Relaxed point defects in Nb3Ge2 (P4/mbm)

Each is one defect in a periodic cell, named by the atoms that it adds and removes. Nearby atoms may have rearranged, and its site needn't be the most stable one. Unless it was free, the lattice is the bulk crystal's, which may come from another functional.

One interstitial Cu atom (CuGe32Nb48), relaxed in PBEsol with the lattice free:
81
Lattice="6.8333 6.8333 7.0847 6.8333 -6.8333 7.0847 27.3333 0 14.1694" pbc="T T T"
Nb 2.199 1.054 1.766
Ge 4.296 0.936 3.565
Nb 5.674 -4.531 5.301
Nb 7.898 -2.21 5.261
Nb 5.766 2.209 5.355
Ge 7.768 -4.298 7.052
Ge 9.367 -0.937 7.052
Nb 6.844 -0.014 7.084
Nb 13.651 -0.012 7.084
Ge 11.165 0.927 7.067
Ge 7.781 2.485 7.101
Nb 10.248 3.416 7.085
Cu 10.248 -3.417 8.851
Nb 11.464 -1.054 8.851
Nb 9.147 1.121 8.851
Nb 15.894 1.103 8.851
Nb 12.498 2.287 8.851
Nb 11.349 5.712 8.851
Nb 13.653 -6.82 10.617
Ge 14.592 -4.333 10.634
Ge 12.729 -2.536 10.649
Ge 16.15 -0.95 10.601
Nb 13.651 -0.012 10.617
Ge 11.165 0.927 10.634
Ge 17.974 0.892 10.606
Ge 14.557 2.524 10.606
Nb 10.248 3.416 10.617
Ge 12.716 4.348 10.601
Nb 15.874 1.066 12.346
Nb 19.432 2.209 12.346
Nb 15.968 -5.676 12.385
Nb 19.34 -4.531 12.401
Nb 14.823 -2.303 12.401
Nb 21.564 -2.21 12.44
Nb 18.196 -1.159 12.385
Nb 17.082 3.416 13.535
Ge 17.963 0.936 14.137
Ge 19.562 4.298 14.137
Ge 21.391 -4.309 14.18
Nb 23.915 -3.417 14.244
Ge 19.549 -2.486 14.185
Ge 16.165 -0.927 14.152
Ge 23.023 -0.893 14.18
Nb 13.679 0.012 14.169
Nb 20.486 0.014 14.169
Ge 24.846 0.949 14.185
Ge 21.425 2.5 14.152
Nb 23.915 3.416 14.169
Nb 21.602 -2.229 15.935
Nb 25.103 -1.104 15.935
Nb 22.786 1.166 15.935
Nb 19.444 2.2 15.935
Nb 26.211 2.315 15.935
Nb 21.619 4.517 15.935
Nb 25.044 5.666 15.935
Nb 23.915 -3.417 17.627
Ge 28.281 -4.348 17.685
Ge 26.439 -2.525 17.69
Ge 23.023 -0.893 17.69
Ge 29.832 -0.927 17.719
Nb 27.346 0.012 17.702
Ge 24.846 0.949 17.685
Ge 28.268 2.535 17.734
Nb 23.915 3.416 17.701
Ge 26.405 4.333 17.719
Nb 30.748 3.416 18.336
Nb 25.123 -1.066 19.431
Nb 29.634 -5.676 19.485
Nb 28.49 -2.303 19.47
Nb 31.862 -1.159 19.485
Nb 29.541 1.066 19.525
Ge 33.238 -2.501 21.237
Ge 29.817 -0.95 21.27
Ge 31.641 0.892 21.265
Ge 33.273 4.308 21.265
Nb 35.219 -2.201 23.02
Nb 33.061 2.229 23.02
Nb 35.332 4.545 23.02
Ge 36.7 -0.937 24.819
Nb 34.177 -0.014 24.787
Nb 38.789 -1.066 26.609
